Relaxed surfaces of Sc6SiS4 (Cmcm)

Miller indices refer to the conventional cell with roughly a = 3.7 Å, b = 12.1 Å, c = 18.4 Å. A slab's termination, or an adsorbate's site, needn't be the most stable one. Unless it was free, the lattice is the bulk crystal's, which may come from another functional.

A (025) slab (32 S, 48 Sc and 8 Si atoms), relaxed in r2SCAN with the first 35 atoms held:
88
Lattice="3.7033 0 0 1.8517 35.2891 0 0 0 27.4133" pbc="T T F"
S 3.703 20.271 11.541
Sc 1.852 22.052 11.824
Si 3.703 16.432 11.884
S 3.703 23.881 11.933
S 3.703 3.379 12.001
S 1.852 6.522 12.108
S 3.703 9.596 12.21
Sc 1.852 25.704 12.159
S 1.852 12.739 12.317
S 3.703 27.527 12.384
Si 3.703 34.976 12.434
Sc 1.852 29.355 12.494
S 3.703 31.136 12.777
Sc 1.852 32.948 13.007
Sc 3.703 1.355 13.453
Sc 1.852 4.411 13.508
Sc 3.703 7.455 13.685
Sc 1.852 10.63 13.729
Sc 3.703 13.804 13.773
Sc 1.852 16.848 13.95
Sc 3.703 19.904 14.005
Sc 3.703 23.6 14.451
S 1.852 25.412 14.68
Si 1.852 21.572 15.024
Sc 3.703 27.193 14.963
S 1.852 8.52 15.14
S 1.852 29.021 15.073
S 3.703 11.663 15.247
S 1.852 14.737 15.349
Sc 3.703 30.844 15.298
S 3.703 17.88 15.457
S 1.852 32.668 15.524
Si 3.703 4.828 15.573
Sc 3.703 34.496 15.634
S 3.703 0.988 15.916
Sc 1.852 0.552 7.635
Sc 3.703 3.418 7.634
Sc 1.852 6.673 7.719
Sc 3.703 9.745 7.783
S 1.852 15.154 8.148
Sc 3.703 13.367 8.275
S 1.852 18.693 8.642
S 3.703 33.603 8.725
Si 1.852 11.316 8.888
S 1.852 4.484 9.032
Sc 3.703 16.822 9.04
S 1.852 22.322 9.043
S 3.703 1.373 9.078
S 3.703 7.64 9.136
Sc 3.703 20.443 9.12
S 1.852 25.935 9.442
Sc 3.703 24.108 9.514
Si 1.852 29.698 9.771
Sc 3.703 27.81 9.856
Sc 3.703 31.534 10.242
Sc 1.852 34.492 10.312
Sc 1.852 2.314 10.539
Sc 3.703 5.503 10.534
Sc 1.852 8.76 10.53
Sc 1.852 14.741 10.768
Sc 3.703 11.719 10.857
Sc 1.852 18.433 11.255
Sc 1.852 2.825 16.194
Sc 3.703 9.539 16.592
Sc 1.852 6.522 16.688
Sc 1.852 12.498 16.921
Sc 3.703 15.739 16.902
Sc 1.852 18.938 16.945
Sc 1.852 25.082 17.225
Sc 3.703 22.037 17.317
Sc 1.852 28.777 17.605
Si 3.703 26.91 17.695
Sc 1.852 32.459 17.944
S 3.703 30.638 18.017
Sc 3.703 0.824 18.339
S 3.703 13.605 18.344
S 1.852 16.767 18.327
Sc 3.703 4.439 18.416
S 3.703 34.239 18.414
S 3.703 19.802 18.505
Si 1.852 9.942 18.56
S 1.852 23.058 18.614
S 1.852 2.572 18.811
Sc 3.703 7.891 19.176
S 1.852 6.104 19.306
Sc 3.703 11.49 19.674
Sc 1.852 14.674 19.739
Sc 3.703 17.624 19.738

A (135) slab (40 S, 60 Sc and 10 Si atoms), relaxed in r2SCAN with the first 48 atoms held:
110
Lattice="8.1939 0 0 -3.8348 22.8811 0 0 0 27.9573" pbc="T T F"
Sc 0.753 4.18 11.72
Sc -1.496 11.908 11.726
Si 4.005 11.887 11.754
S 2.536 18.497 11.826
S 3.198 5.028 12.019
Sc -0.753 15.395 12.025
Sc 5.683 5.772 12.288
S -0.025 6.516 12.556
Sc 0.091 19.03 12.55
S 4.996 15.929 12.749
Sc 0.834 22.517 12.85
Si 3.527 22.538 12.821
Sc 2.42 7.364 12.855
Sc 1.697 12.897 12.988
S 4.901 8.053 13.078
S -2.39 19.445 13.144
Sc -0.813 8.793 13.337
Sc 1.475 1.132 13.427
Sc 2.511 16.403 13.382
S -0.783 13.361 13.619
S 3.955 1.871 13.686
Sc 3.324 19.909 13.776
Sc 6.436 2.561 13.909
Si 1.495 10.268 13.943
Sc 4.187 10.289 13.914
S 0.025 16.877 14.015
S 0.687 3.409 14.207
Sc 4.93 13.776 14.213
Sc 3.173 4.153 14.476
S 5.658 4.897 14.744
Sc -2.42 17.411 14.738
S 2.485 14.309 14.937
Sc -0.091 5.744 15.043
Sc -1.676 20.897 15.038
Si 1.016 20.919 15.009
Sc -0.813 11.278 15.176
S 2.39 6.434 15.266
S 3.293 17.825 15.332
Sc 4.87 7.173 15.525
Sc 0 14.783 15.57
Sc 3.324 22.394 15.615
S 4.901 11.742 15.808
S 1.445 0.252 15.874
Sc 0.813 18.289 15.964
Sc 3.926 0.941 16.097
Si -1.016 8.648 16.131
Sc 1.676 8.669 16.102
S -2.485 15.258 16.203
S -0.911 21.669 7.464
Si 4.301 3.242 8.582
Sc -3.036 22.294 8.624
S 2.653 22.578 8.644
Sc 1.751 2.894 8.673
S 0.814 5.163 9.115
Sc -0.815 19.781 9.12
Sc 4.045 0.256 9.203
Sc 6.535 4.442 9.275
Sc 3.321 5.713 9.635
S -3.241 20.009 9.635
S 5.729 6.752 9.743
Sc 1.737 17.044 10.074
Sc 0.046 7.363 10.236
S 2.522 8.177 10.199
S -0.719 17.487 10.409
Si 1.725 1.161 10.622
Sc 7.16 1.206 10.603
Sc 2.703 20.867 10.574
S -0.78 9.734 10.693
Sc 4.914 9 10.812
Sc 4.153 14.449 10.925
S 0.137 21.083 10.946
Sc 4 2.747 11.238
Sc 5.052 17.998 11.198
Sc 1.701 10.302 11.263
S 1.679 14.909 11.316
S 6.489 3.463 11.555
Sc -2.366 21.497 11.625
Sc 2.321 11.907 16.175
S 6.361 1.832 16.37
Sc 0.659 2.516 16.71
Sc 3.253 15.817 16.831
S 3.144 3.261 16.872
Sc 4.092 19.392 17.089
S 0.051 12.702 17.156
Sc 5.526 4.196 17.346
S -0.18 4.83 17.393
Si -1.453 19.473 17.354
Sc 4.851 9.732 17.457
S 0.834 16.245 17.592
Sc 2.299 5.498 17.678
Sc 5.823 13.077 17.667
Sc 0.864 20.932 17.691
Sc -1.586 16.878 17.887
S 2.399 10.167 18.127
Si 4.578 6.957 18.178
S 3.333 21.49 18.238
Sc -2.351 22.202 18.157
Sc -0.169 10.356 18.322
Sc -0.854 7.082 18.374
S 3.863 0.169 18.746
Sc 6.326 0.981 18.701
S 0.634 1.569 19.238
Sc 3.038 2.617 19.294
S 5.805 11.211 19.251
Sc 2.206 7.932 19.484
Sc -0.178 3.882 19.687
S 5.537 3.149 19.884
S -0.072 8.606 20.157
Sc 4.598 5.433 20.271
Si 2.056 5.088 20.379

A (132) slab (32 S, 48 Sc and 8 Si atoms), relaxed in r2SCAN:
88
Lattice="8.1939 0 0 -3.1727 19.1809 0 0 0 26.2926" pbc="T T F"
S 2.316 14.019 7.823
Sc 4.73 13.212 7.93
Sc -0.097 14.574 8.524
S -2.556 15.458 8.64
S -0.223 8.85 8.944
Si 4.559 10.831 9.03
S 1.43 4.016 9.078
S 6.337 5.691 9.112
S 3.094 7.172 9.068
Si 4.894 2.05 9.247
Sc 5.471 8.21 9.315
Sc 2.247 9.519 9.319
Sc -1.024 11.231 9.342
Sc 2.336 1.68 9.448
Sc 3.944 4.669 9.406
Sc 0.621 6.474 9.4
Sc 3.171 15.889 9.366
Sc 7.153 3.353 9.478
S 0.662 16.744 9.568
Sc 2.376 12.607 10.089
Sc -1.809 17.397 10.144
S 3.928 18.071 10.446
S -0.118 13.227 10.562
Sc 1.464 18.802 10.857
Sc 5.613 13.972 10.96
S 3.142 14.591 11.474
Sc -0.177 8.93 11.669
Sc 7.872 0.872 11.786
Sc 6.335 5.697 11.826
Sc 2.998 7.56 11.793
S 5.54 8.099 11.802
Sc 4.916 10.527 11.784
Sc 0.68 15.272 11.823
Sc 4.668 2.558 11.932
Sc 1.483 3.859 11.857
S 3.837 4.994 11.88
S 0.619 6.475 11.875
Si 2.203 10.451 11.883
Si 2.395 1.023 11.958
S 7.166 3.288 11.956
S -1.814 15.999 12.256
Sc -0.147 11.87 12.678
Sc 3.906 16.739 12.74
S 1.435 17.349 13.11
S 5.573 12.512 13.182
Sc 3.101 13.122 13.552
Sc -1.039 17.992 13.615
S 0.627 13.862 14.036
S 3.015 7.392 14.336
Si -0.409 9.657 14.334
Si 7.977 0.23 14.409
S 1.367 4.205 14.417
S 6.343 5.687 14.412
Sc 0.503 6.821 14.436
Sc 5.512 8.123 14.361
Sc 5.264 0.153 14.508
S 4.64 2.581 14.491
Sc 7.182 3.12 14.5
Sc 3.845 4.983 14.466
Sc 2.308 9.808 14.507
Sc -1.867 14.589 14.469
Sc 2.163 1.75 14.624
S 3.865 15.27 14.819
Sc 1.394 15.889 15.333
Sc 5.543 11.059 15.436
S -1.068 16.634 15.73
S 3.08 11.79 15.846
Sc 0.623 12.465 16.148
Sc 4.632 17.254 16.203
S -1.848 13.118 16.724
Sc 3.028 7.327 16.814
Sc -0.35 9 16.845
Sc 1.365 4.206 16.893
Sc 6.237 6.011 16.886
Sc 3.836 13.972 16.926
Sc 7.933 1.161 16.974
Sc 4.709 2.471 16.978
Si 5.286 8.63 17.045
Sc -0.162 18.63 16.95
S 7.087 3.508 17.225
S 3.843 4.989 17.18
S 0.557 6.665 17.215
S 2.209 1.83 17.349
Si 2.448 19.03 17.262
S 1.37 14.403 17.652
Sc -1.089 15.287 17.769
Sc 2.277 16.649 18.363
S 4.691 15.842 18.469

A (134) slab (40 S, 60 Sc and 10 Si atoms), relaxed in r2SCAN:
110
Lattice="8.1939 0 0 1.8485 21.3738 0 0 0 27.7931" pbc="T T F"
S 4.733 20.532 7.469
Si 4.293 3.584 8.138
Sc 1.742 3.263 8.267
S 0.781 5.567 8.411
S 6.476 0.127 8.568
Sc 2.623 21.257 8.588
Sc 6.515 4.842 8.698
Sc 3.297 6.12 8.939
S 5.684 7.181 8.882
Sc 4.049 0.75 9.065
S 2.446 8.607 9.204
Sc 8.172 7.848 9.346
Sc 4.843 18.779 9.255
S 7.322 10.273 9.511
Sc 4.112 14.76 9.518
Sc 4.818 9.543 9.695
S 1.68 15.5 9.687
S 2.449 19.098 9.835
Sc 1.605 10.817 10.003
Si 3.909 12.175 10.013
Si 1.721 1.783 10.428
Sc 7.149 1.811 10.389
Sc 7.436 15.981 10.403
Sc 6.515 12.483 10.466
Sc 8.393 20.035 10.692
Sc 3.982 3.42 10.83
S 4.985 16.725 10.862
Sc 0.789 4.828 11.039
S 5.802 20.238 10.967
S 6.486 4.147 11.085
S 3.181 5.783 11.42
Sc 5.668 6.519 11.501
Sc 1.738 13.623 11.502
Sc 2.534 17.159 11.524
Sc 3.299 20.708 11.682
S 8.157 7.258 11.753
Sc 2.362 8.276 11.921
S 4.888 8.86 12.091
S 7.437 14.166 12.101
S 8.202 17.749 12.085
Sc 7.364 9.671 12.182
Sc 4.231 11.233 12.611
Sc 4.645 0.483 12.725
Si 1.528 11.089 12.703
Sc 4.987 14.84 12.669
Si 7.358 0.495 12.755
Sc 5.74 18.385 12.753
Sc 1.484 2.037 13.239
S 2.471 15.224 13.305
S 3.949 2.784 13.372
S 3.281 18.772 13.392
Sc 6.435 3.444 13.522
S 0.68 4.383 13.691
Sc 3.173 5.139 13.897
Sc 7.39 12.304 13.859
Sc 8.194 15.826 13.897
Sc 8.997 19.348 13.935
S 5.666 5.895 14.102
Sc 8.105 6.834 14.271
S 2.397 7.493 14.421
S 4.913 12.88 14.401
S 5.723 16.428 14.488
Sc 4.861 8.241 14.554
Si 7.181 9.783 15.038
Sc 2.453 13.267 15.04
Sc 1.7 9.795 15.068
Sc 3.207 16.811 15.125
Si 6.666 20.563 15.09
Sc 3.963 20.419 15.182
Sc 7.176 0.607 15.611
S 1.457 1.418 15.703
S 8.186 13.903 15.708
S 8.951 17.486 15.692
Sc 3.984 2.002 15.872
S 6.382 3.02 16.04
Sc 4.895 10.943 16.111
Sc 0.677 3.758 16.292
Sc 5.66 14.493 16.269
Sc 6.456 18.029 16.291
S 3.164 4.495 16.373
S 8.054 6.131 16.708
Sc 5.557 5.45 16.754
S 2.392 11.414 16.826
S 3.209 14.927 16.931
Sc 2.363 6.858 16.963
Sc 7.995 11.616 17.101
Sc 1.679 19.169 17.327
Si 4.624 8.495 17.365
Sc 7.391 8.467 17.404
Sc 8.951 15.671 17.39
Si 4.285 19.477 17.78
Sc 6.589 20.835 17.791
S 5.745 12.553 17.958
Sc 1.527 0.735 18.098
S 6.514 16.152 18.106
S 7.217 0.005 18.282
Sc 4.082 16.892 18.275
Sc 6.367 2.43 18.447
Sc 3.351 12.872 18.538
S 3.9 1.671 18.589
Sc 2.296 9.528 18.729
S 0.661 3.097 18.911
Sc 3.048 4.158 18.854
Sc 8.025 5.436 19.096
S 8.063 10.151 19.225
Sc 5.571 10.394 19.205
S 5.565 4.711 19.382
Sc 4.603 7.015 19.527
Si 2.052 6.694 19.655
S 3.461 11.12 20.324

A (132) slab (32 S, 48 Sc and 8 Si atoms), relaxed in r2SCAN:
88
Lattice="8.1939 0 0 -3.1727 19.1809 0 0 0 27.087" pbc="T T F"
S -0.209 19.143 7.494
S 6.527 1.329 8.317
Sc 0.855 0.983 8.372
Sc 4.066 1.746 8.905
S -0.031 8.806 9.438
S 4.853 10.432 9.364
Si 1.787 3.351 9.484
S 6.46 5.652 9.506
S 3.174 7.288 9.519
Si 1.431 12.804 9.61
Sc -0.184 17.857 9.629
Sc -0.838 11.183 9.748
Sc 7.205 3.276 9.787
Sc 0.751 6.332 9.787
Sc 5.685 8.077 9.796
Sc 2.354 9.807 9.773
Sc 4.082 12.744 9.842
Sc 4.013 4.919 9.853
S -2.562 18.32 10.067
Sc -0.834 14.053 10.643
Sc 6.618 0.246 10.735
S 4.87 14.896 10.747
S 4.033 0.418 11.03
Sc 1.556 1.153 11.441
Sc 2.377 15.306 11.361
S -0.033 16.216 11.697
Sc 4.842 10.454 12.113
Sc 4.735 2.508 12.208
Sc 6.47 5.557 12.241
Sc 3.177 7.285 12.23
Sc -0.135 9.082 12.158
Sc 1.677 12.068 12.222
Sc -2.508 16.826 12.217
Si 7.453 2.463 12.308
Sc 1.507 4.141 12.276
S 3.977 4.884 12.347
S 0.68 6.551 12.262
S 5.657 8.052 12.28
S 2.38 9.665 12.255
Si -1.032 11.969 12.31
S 3.19 17.51 12.601
Sc 4.847 13.468 13.05
Sc 0.75 18.24 13.215
S 2.386 14.1 13.539
S -1.724 18.852 13.548
Sc -0.088 14.712 13.872
Sc 7.181 0.304 14.037
S -2.528 15.442 14.486
S -0.142 8.888 14.74
Si 4.866 1.803 14.777
S 1.454 4.106 14.832
S 6.371 5.72 14.807
S 3.155 7.22 14.825
Sc 5.559 8.214 14.846
Sc 2.328 9.63 14.811
Si 4.576 11.308 14.779
Sc 2.158 1.703 14.865
Sc 3.969 4.689 14.929
Sc 0.657 6.487 14.857
Sc -0.9 11.264 14.879
Sc 3.17 16.126 14.87
Sc 7.187 3.317 14.974
S 0.695 16.737 15.39
Sc 2.279 12.618 15.646
Sc -1.715 17.646 15.726
S -0.198 13.354 16.057
S 3.986 18.056 16.34
Sc 5.411 13.525 16.352
Sc 1.496 18.9 16.444
S 3.224 14.632 17.02
Sc 7.947 1.028 17.245
Sc -0.178 8.853 17.234
Sc 4.673 2.588 17.339
Sc 1.481 3.965 17.314
Sc 6.344 5.694 17.291
Sc 3.084 7.44 17.3
Sc 4.824 10.495 17.3
Si 2.404 0.968 17.477
Sc 0.846 15.096 17.458
S 3.866 4.966 17.649
S 0.66 6.484 17.568
S 5.569 8.119 17.581
Si 2.048 10.42 17.603
S 7.176 3.339 17.723
Sc -0.231 12.026 18.182
Sc 2.98 12.788 18.715
S 5.502 12.442 18.77
S 0.871 13.809 19.593
